Relaxed surfaces of Hf4N3 (R3m)

Miller indices refer to the conventional cell with roughly a = 3.2 Å, c = 31.6 Å. A slab's termination, or an adsorbate's site, needn't be the most stable one. Unless it was free, the lattice is the bulk crystal's, which may come from another functional.

A (10-11) slab (16 Hf and 12 N atoms, net moment 1.1 μB), relaxed in RPBE with the first 14 atoms held:
28
Lattice="3.2191 0 0 -1.6095 10.7037 0 0 0 26.568" pbc="T T F"
Hf 0 5.342 6.47
N 1.61 6.807 6.981
N 1.61 3.958 7.214
Hf 0 8.059 7.952
Hf 0 2.882 8.335
N 1.61 9.47 8.601
Hf 1.61 5.511 9.056
Hf 1.61 0.165 9.394
N 0 7.001 9.829
N 0 4.215 10.072
Hf 1.61 8.404 10.64
Hf 1.61 3.029 11.108
N 0 9.726 11.458
Hf 0 5.744 11.805
Hf 0 0.472 12.235
N 1.61 7.227 12.618
N 1.61 4.457 12.849
Hf 0 8.627 13.375
Hf 0 3.256 13.826
N 1.61 9.953 14.218
Hf 1.61 5.989 14.657
Hf 1.61 0.755 15.032
N 0 7.507 15.355
N 0 4.648 15.675
Hf 1.61 8.918 16.073
Hf 1.61 3.455 16.538
N 0 10.12 17.069
Hf 0 0.832 17.644

A (10-11) slab (16 Hf and 12 N atoms, net moment 1.1 μB), relaxed in RPBE with the first 14 atoms held:
28
Lattice="3.2191 0 0 -1.6095 10.7037 0 0 0 26.568" pbc="T T F"
Hf 0 0.85 6.404
N 0 10.133 6.973
Hf 1.61 3.479 7.494
Hf 1.61 8.932 7.97
N 0 4.671 8.37
N 0 7.518 8.696
Hf 1.61 0.765 9.009
Hf 1.61 6.002 9.405
N 1.61 9.968 9.833
Hf 0 3.271 10.182
Hf 0 8.646 10.651
N 1.61 4.457 11.218
N 1.61 7.243 11.461
Hf 0 0.479 11.805
Hf 0 5.744 12.225
N 0 9.771 12.637
Hf 1.61 2.974 12.938
Hf 1.61 8.454 13.372
N 0 4.211 13.962
N 0 7.031 14.199
Hf 1.61 0.19 14.683
Hf 1.61 5.52 14.968
N 1.61 9.482 15.44
Hf 0 2.897 15.711
Hf 0 8.066 16.075
N 1.61 3.976 16.823
N 1.61 6.821 17.045
Hf 0 5.361 17.561

A (10-11) slab with CO added as an adsorbate (1 C, 32 Hf, 24 N and 1 O atoms, net moment 0.6 μB), relaxed in RPBE with the first 28 atoms held:
58
Lattice="6.4382 0 0 -1.6095 10.7037 0 0 0 26.568" pbc="T T F"
Hf 0 5.342 6.47
Hf 3.219 5.342 6.47
N 1.61 6.807 6.981
N 4.829 6.807 6.981
N 1.61 3.958 7.214
N 4.829 3.958 7.214
Hf 0 8.059 7.952
Hf 3.219 8.059 7.952
Hf 0 2.882 8.335
Hf 3.219 2.882 8.335
N 1.61 9.47 8.601
N 4.829 9.47 8.601
Hf 1.61 5.511 9.056
Hf 4.829 5.511 9.056
Hf 1.61 0.165 9.394
Hf 4.829 0.165 9.394
N 0 7.001 9.829
N 3.219 7.001 9.829
N 0 4.215 10.072
N 3.219 4.215 10.072
Hf 1.61 8.404 10.64
Hf 4.829 8.404 10.64
Hf 1.61 3.029 11.108
Hf 4.829 3.029 11.108
N 0 9.726 11.458
N 3.219 9.726 11.458
Hf 0 5.744 11.805
Hf 3.219 5.744 11.805
Hf -0.005 0.461 12.262
Hf 3.212 0.469 12.26
N 1.605 7.223 12.619
N 4.82 7.225 12.613
N 1.621 4.45 12.849
N 4.846 4.455 12.851
Hf -0.014 8.624 13.372
Hf 3.207 8.632 13.377
Hf 0.025 3.228 13.818
Hf 3.245 3.257 13.819
N 4.799 9.944 14.246
N 1.595 9.956 14.256
Hf 1.621 5.989 14.638
Hf 4.844 5.979 14.642
Hf 1.571 0.717 14.998
Hf 4.809 0.768 15.076
N -0.015 7.495 15.35
N 3.195 7.492 15.356
N 0.031 4.661 15.644
N 3.301 4.634 15.701
Hf 1.587 8.894 16.083
Hf 4.787 8.876 16.071
Hf 1.678 3.478 16.509
Hf 4.939 3.489 16.555
N -0.059 10.066 17.08
N 3.169 10.064 17.077
Hf -0.097 0.764 17.731
Hf 3.046 0.825 17.74
O 0.314 2.902 18.225
C 1.554 2.191 18.326

A (10-11) slab with H added as an adsorbate (1 H, 32 Hf and 24 N atoms, net moment 1.1 μB), relaxed in RPBE with the first 28 atoms held:
57
Lattice="6.4382 0 0 -1.6095 10.7037 0 0 0 26.568" pbc="T T F"
Hf 0 5.342 6.47
Hf 3.219 5.342 6.47
N 1.61 6.807 6.981
N 4.829 6.807 6.981
N 1.61 3.958 7.214
N 4.829 3.958 7.214
Hf 0 8.059 7.952
Hf 3.219 8.059 7.952
Hf 0 2.882 8.335
Hf 3.219 2.882 8.335
N 1.61 9.47 8.601
N 4.829 9.47 8.601
Hf 1.61 5.511 9.056
Hf 4.829 5.511 9.056
Hf 1.61 0.165 9.394
Hf 4.829 0.165 9.394
N 0 7.001 9.829
N 3.219 7.001 9.829
N 0 4.215 10.072
N 3.219 4.215 10.072
Hf 1.61 8.404 10.64
Hf 4.829 8.404 10.64
Hf 1.61 3.029 11.108
Hf 4.829 3.029 11.108
N 0 9.726 11.458
N 3.219 9.726 11.458
Hf 0 5.744 11.805
Hf 3.219 5.744 11.805
Hf 0 0.472 12.239
Hf 3.219 0.467 12.238
N 1.609 7.227 12.616
N 4.829 7.227 12.617
N 1.61 4.456 12.852
N 4.828 4.456 12.852
Hf -0.001 8.621 13.373
Hf 3.22 8.622 13.373
Hf 3.219 3.247 13.828
Hf 0 3.251 13.83
N 1.609 9.95 14.219
N 4.829 9.952 14.222
Hf 1.611 5.982 14.658
Hf 4.827 5.984 14.66
Hf 1.61 0.751 15.035
Hf 4.828 0.751 15.034
N 0.002 7.505 15.357
N 3.217 7.502 15.359
N 3.219 4.64 15.665
N 0 4.651 15.664
Hf 1.61 8.91 16.068
Hf 4.829 8.918 16.076
Hf 1.611 3.447 16.536
Hf 4.827 3.447 16.535
N -0.006 10.118 17.07
N 3.226 10.117 17.07
Hf 0 0.853 17.637
Hf 3.22 0.82 17.658
H 0 2.937 17.813

A (10-11) slab with H added as an adsorbate (1 H, 32 Hf and 24 N atoms, net moment 1.1 μB), relaxed in RPBE with the first 28 atoms held:
57
Lattice="6.4382 0 0 -1.6095 10.7037 0 0 0 26.568" pbc="T T F"
Hf 0 5.342 6.47
Hf 3.219 5.342 6.47
N 1.61 6.807 6.981
N 4.829 6.807 6.981
N 1.61 3.958 7.214
N 4.829 3.958 7.214
Hf 0 8.059 7.952
Hf 3.219 8.059 7.952
Hf 0 2.882 8.335
Hf 3.219 2.882 8.335
N 1.61 9.47 8.601
N 4.829 9.47 8.601
Hf 1.61 5.511 9.056
Hf 4.829 5.511 9.056
Hf 1.61 0.165 9.394
Hf 4.829 0.165 9.394
N 0 7.001 9.829
N 3.219 7.001 9.829
N 0 4.215 10.072
N 3.219 4.215 10.072
Hf 1.61 8.404 10.64
Hf 4.829 8.404 10.64
Hf 1.61 3.029 11.108
Hf 4.829 3.029 11.108
N 0 9.726 11.458
N 3.219 9.726 11.458
Hf 0 5.744 11.805
Hf 3.219 5.744 11.805
Hf 0.002 0.474 12.232
Hf 3.217 0.474 12.232
N 1.61 7.228 12.618
N 4.828 7.228 12.617
N 1.61 4.459 12.851
N 4.828 4.458 12.855
Hf -0.001 8.623 13.373
Hf 3.22 8.622 13.373
Hf 0.001 3.258 13.827
Hf 3.218 3.258 13.826
N 1.608 9.952 14.215
N 4.83 9.951 14.215
Hf 1.61 6 14.658
Hf 4.829 5.985 14.667
Hf 1.61 0.759 15.012
Hf 4.829 0.755 15.007
N 0 7.515 15.36
N 3.219 7.517 15.364
N -0.013 4.65 15.677
N 3.233 4.65 15.676
Hf 1.607 8.934 16.078
Hf 4.832 8.933 16.078
Hf 1.61 3.481 16.521
Hf 4.829 3.422 16.567
N 0 10.133 17.048
N 3.219 10.144 17.063
Hf -0.008 0.883 17.61
Hf 3.227 0.883 17.61
H 4.829 2.033 18.347
